Relaxed surfaces of IrGe2 (Fm-3m)

Miller indices refer to the conventional cell with roughly a = 5.9 Å. A slab's termination, or an adsorbate's site, needn't be the most stable one. Unless it was free, the lattice is the bulk crystal's, which may come from another functional.

A (111) slab with H added as an adsorbate (Ge18HIr9), relaxed in RPBE with the first 18 atoms held:
28
Lattice="0 7.3645 0 -6.3778 3.6822 0 0 0 22.9991" pbc="T T F"
Ge -2.126 1.227 5.975
Ge -4.252 4.91 5.975
Ge 0 4.91 5.975
Ir 0 0 6.763
Ir -2.126 3.682 6.763
Ir -4.252 7.364 6.763
Ge -4.252 2.455 7.642
Ge 0 2.455 7.642
Ge -2.126 6.137 7.642
Ge 0 0 9.339
Ge -2.126 3.682 9.339
Ge -4.252 7.364 9.339
Ir -4.252 2.455 10.25
Ir 0 2.455 10.25
Ir -2.126 6.137 10.25
Ge -2.126 1.227 11.161
Ge -4.252 4.91 11.161
Ge 0 4.91 11.161
Ge 0 2.507 12.852
Ge -2.081 6.111 12.852
Ge -4.297 9.793 12.852
Ir -2.126 1.227 13.744
Ir -4.252 4.91 13.744
Ir 0 4.91 14.003
Ge 0 0.055 14.526
Ge -2.174 3.655 14.526
Ge -4.204 7.337 14.526
H 0 4.91 15.624
